Relaxed surfaces of RuCa39O40 (P4/m)

Miller indices refer to the conventional cell with roughly a = 10.7 Å, c = 9.6 Å. A slab's termination, or an adsorbate's site, needn't be the most stable one. Unless it was free, the lattice is the bulk crystal's, which may come from another functional.

A (001) slab (78 Ca, 80 O and 2 Ru atoms), relaxed in r2SCAN with the first 80 atoms held:
160
Lattice="10.6841 0 0 0 10.6841 0 0 0 31.7429" pbc="T T F"
Ru 0 0 12.288
O 5.342 0 12.288
O 8.621 1.031 12.288
Ca 3.157 1.053 12.288
O 1.031 2.063 12.288
Ca 6.401 2.133 12.288
O 4.268 3.199 12.288
Ca 9.631 3.157 12.288
Ca 2.133 4.283 12.288
O 7.485 4.268 12.288
O 0 5.342 12.288
Ca 5.342 5.342 12.288
O 3.199 6.416 12.288
Ca 8.551 6.401 12.288
Ca 1.053 7.527 12.288
O 6.416 7.485 12.288
Ca 4.283 8.551 12.288
O 9.653 8.621 12.288
Ca 7.527 9.631 12.288
O 2.063 9.653 12.288
O 0 0 14.6
Ca 8.579 1.052 14.641
Ca 1.052 2.105 14.641
Ca 9.632 8.579 14.641
Ca 2.105 9.632 14.641
Ca 5.342 0 14.673
O 3.2 1.066 14.673
O 6.421 2.132 14.666
Ca 4.27 3.2 14.677
O 9.618 3.2 14.673
O 2.132 4.263 14.666
Ca 7.484 4.27 14.677
Ca 0 5.342 14.673
O 5.342 5.342 14.674
Ca 3.2 6.414 14.677
O 8.552 6.421 14.666
O 1.066 7.484 14.673
Ca 6.414 7.484 14.677
O 4.263 8.552 14.666
O 7.484 9.618 14.673
Ca 0 0 17.066
O 5.342 0 17.066
Ca 3.199 1.065 17.066
O 8.568 1.059 17.066
O 1.059 2.116 17.066
Ca 6.424 2.129 17.066
O 4.276 3.201 17.066
Ca 9.619 3.199 17.066
Ca 2.129 4.26 17.066
O 7.483 4.276 17.066
O 0 5.342 17.066
Ca 5.342 5.342 17.066
O 3.201 6.408 17.066
Ca 8.555 6.424 17.066
Ca 1.065 7.485 17.066
O 6.408 7.483 17.066
Ca 4.26 8.555 17.066
O 9.625 8.568 17.066
O 2.116 9.625 17.066
Ca 7.485 9.619 17.066
O 0 0 19.532
Ca 5.342 0 19.459
O 3.2 1.066 19.46
Ca 8.579 1.052 19.491
Ca 1.052 2.105 19.491
O 6.421 2.132 19.466
Ca 4.27 3.2 19.455
O 9.618 3.2 19.46
O 2.132 4.263 19.466
Ca 7.484 4.27 19.455
Ca 0 5.342 19.459
O 5.342 5.342 19.458
Ca 3.2 6.414 19.455
O 8.552 6.421 19.466
O 1.066 7.484 19.46
Ca 6.414 7.484 19.455
O 4.263 8.552 19.466
Ca 9.632 8.579 19.491
Ca 2.105 9.632 19.491
O 7.484 9.618 19.46
Ca 0 0 7.543
Ca 3.202 1.067 7.539
Ca 6.418 2.132 7.542
Ca 9.617 3.202 7.539
Ca 2.132 4.266 7.542
Ca 5.342 5.342 7.529
Ca 8.552 6.418 7.542
Ca 1.067 7.482 7.539
Ca 4.266 8.552 7.542
Ca 7.482 9.617 7.539
O 5.342 0 7.556
O 8.56 1.062 7.569
O 1.062 2.124 7.569
O 4.274 3.203 7.555
O 7.481 4.274 7.555
O 0 5.342 7.556
O 3.203 6.41 7.555
O 6.41 7.481 7.555
O 9.622 8.56 7.569
O 2.124 9.622 7.569
Ca 5.342 0 9.901
O 3.201 1.067 9.891
Ca 8.579 1.052 9.932
Ca 1.052 2.105 9.932
O 6.419 2.133 9.899
Ca 4.27 3.202 9.897
O 9.617 3.201 9.891
O 2.133 4.266 9.899
Ca 7.483 4.27 9.897
Ca 0 5.342 9.901
O 5.342 5.342 9.886
Ca 3.202 6.414 9.897
O 8.551 6.419 9.899
O 1.067 7.483 9.891
Ca 6.414 7.483 9.897
O 4.266 8.551 9.899
Ca 9.632 8.579 9.932
Ca 2.105 9.632 9.932
O 7.483 9.617 9.891
O 0 0 9.975
Ru 0 0 21.835
Ca 3.159 1.054 21.845
Ca 6.399 2.134 21.848
Ca 9.63 3.159 21.845
Ca 2.134 4.285 21.848
Ca 8.55 6.399 21.848
Ca 1.054 7.525 21.845
Ca 4.285 8.55 21.848
Ca 7.525 9.63 21.845
O 5.342 0 21.86
O 8.621 1.03 21.855
O 1.03 2.063 21.855
O 4.267 3.2 21.861
O 7.484 4.267 21.861
O 0 5.342 21.86
Ca 5.342 5.342 21.853
O 3.2 6.417 21.861
O 6.417 7.484 21.861
O 9.654 8.621 21.855
O 2.063 9.654 21.855
O 0 0 24.083
Ca 5.342 0 24.211
O 3.196 1.066 24.187
Ca 8.578 1.051 24.161
Ca 1.051 2.106 24.161
O 6.417 2.132 24.174
Ca 4.264 3.201 24.214
O 9.618 3.196 24.187
O 2.132 4.267 24.174
Ca 7.483 4.264 24.214
Ca 0 5.342 24.211
O 5.342 5.342 24.196
Ca 3.201 6.42 24.214
O 8.552 6.417 24.174
O 1.066 7.488 24.187
Ca 6.42 7.483 24.214
O 4.267 8.552 24.174
Ca 9.633 8.578 24.161
Ca 2.106 9.633 24.161
O 7.488 9.618 24.187

A (001) slab (78 Ca, 80 O and 2 Ru atoms), relaxed in r2SCAN with the first 80 atoms held:
160
Lattice="10.6841 0 0 0 10.6841 0 0 0 31.82" pbc="T T F"
Ca 0 0 12.288
O 5.342 0 12.288
Ca 3.199 1.065 12.288
O 8.568 1.059 12.288
O 1.059 2.116 12.288
Ca 6.424 2.129 12.288
O 4.276 3.201 12.288
Ca 9.619 3.199 12.288
Ca 2.129 4.26 12.288
O 7.483 4.276 12.288
O 0 5.342 12.288
Ca 5.342 5.342 12.288
O 3.201 6.408 12.288
Ca 8.555 6.424 12.288
Ca 1.065 7.485 12.288
O 6.408 7.483 12.288
Ca 4.26 8.555 12.288
O 9.625 8.568 12.288
O 2.116 9.625 12.288
Ca 7.485 9.619 12.288
Ca 5.342 0 14.681
O 3.2 1.066 14.682
Ca 8.579 1.052 14.713
Ca 1.052 2.105 14.713
O 6.421 2.132 14.688
Ca 4.27 3.2 14.677
O 9.618 3.2 14.682
O 2.132 4.263 14.688
Ca 7.484 4.27 14.677
Ca 0 5.342 14.681
O 5.342 5.342 14.68
Ca 3.2 6.414 14.677
O 8.552 6.421 14.688
O 1.066 7.484 14.682
Ca 6.414 7.484 14.677
O 4.263 8.552 14.688
Ca 9.632 8.579 14.713
Ca 2.105 9.632 14.713
O 7.484 9.618 14.682
O 0 0 14.754
Ru 0 0 17.066
O 5.342 0 17.066
O 8.621 1.031 17.066
Ca 3.157 1.053 17.066
O 1.031 2.063 17.066
Ca 6.401 2.133 17.066
O 4.268 3.199 17.066
Ca 9.631 3.157 17.066
Ca 2.133 4.283 17.066
O 7.485 4.268 17.066
O 0 5.342 17.066
Ca 5.342 5.342 17.066
O 3.199 6.416 17.066
Ca 8.551 6.401 17.066
Ca 1.053 7.527 17.066
O 6.416 7.485 17.066
Ca 4.283 8.551 17.066
O 9.653 8.621 17.066
Ca 7.527 9.631 17.066
O 2.063 9.653 17.066
O 0 0 19.378
Ca 8.579 1.052 19.419
Ca 1.052 2.105 19.419
O 6.421 2.132 19.444
O 2.132 4.263 19.444
O 8.552 6.421 19.444
O 4.263 8.552 19.444
Ca 9.632 8.579 19.419
Ca 2.105 9.632 19.419
Ca 5.342 0 19.451
O 3.2 1.066 19.451
Ca 4.27 3.2 19.455
O 9.618 3.2 19.451
Ca 7.484 4.27 19.455
Ca 0 5.342 19.451
O 5.342 5.342 19.453
Ca 3.2 6.414 19.455
O 1.066 7.484 19.451
Ca 6.414 7.484 19.455
O 7.484 9.618 19.451
O 5.342 0 7.53
Ca 3.116 1.046 7.516
Ca 6.381 2.129 7.525
Ca 9.638 3.116 7.516
O 4.256 3.204 7.534
Ca 2.129 4.303 7.525
O 7.48 4.256 7.534
O 0 5.342 7.53
Ca 5.342 5.342 7.516
O 3.204 6.428 7.534
Ca 8.555 6.381 7.525
O 6.428 7.48 7.534
Ca 1.046 7.568 7.516
Ca 4.303 8.555 7.525
Ca 7.568 9.638 7.516
O 8.639 1.017 7.59
O 1.017 2.045 7.59
O 9.667 8.639 7.59
O 2.045 9.667 7.59
Ru 0 0 7.793
O 0 0 9.923
Ca 5.342 0 9.877
O 3.2 1.067 9.88
Ca 8.566 1.057 9.883
Ca 1.057 2.118 9.883
O 6.412 2.133 9.866
Ca 4.266 3.2 9.884
O 9.617 3.2 9.88
O 2.133 4.272 9.866
Ca 7.484 4.266 9.884
Ca 0 5.342 9.877
O 5.342 5.342 9.869
Ca 3.2 6.418 9.884
O 8.551 6.412 9.866
O 1.067 7.484 9.88
Ca 6.418 7.484 9.884
O 4.272 8.551 9.866
Ca 9.627 8.566 9.883
Ca 2.118 9.627 9.883
O 7.484 9.617 9.88
Ca 3.202 1.066 21.847
Ca 6.418 2.133 21.844
Ca 9.618 3.202 21.847
Ca 2.133 4.266 21.844
Ca 8.551 6.418 21.844
Ca 1.066 7.482 21.847
Ca 4.266 8.551 21.844
Ca 7.482 9.618 21.847
Ca 0 0 21.85
O 5.342 0 21.86
O 8.557 1.064 21.854
O 1.064 2.127 21.854
O 4.275 3.203 21.859
O 7.481 4.275 21.859
O 0 5.342 21.86
Ca 5.342 5.342 21.851
O 3.203 6.409 21.859
O 6.409 7.481 21.859
O 9.62 8.557 21.854
O 2.127 9.62 21.854
O 0 0 24.186
Ca 5.342 0 24.217
O 3.204 1.067 24.197
Ca 8.548 1.069 24.217
Ca 1.069 2.137 24.217
O 6.413 2.136 24.193
Ca 4.275 3.204 24.216
O 9.617 3.204 24.197
O 2.136 4.271 24.193
Ca 7.48 4.275 24.216
Ca 0 5.342 24.217
O 5.342 5.342 24.198
Ca 3.204 6.409 24.216
O 8.548 6.413 24.193
O 1.067 7.48 24.197
Ca 6.409 7.48 24.216
O 4.271 8.548 24.193
Ca 9.615 8.548 24.217
Ca 2.137 9.615 24.217
O 7.48 9.617 24.197
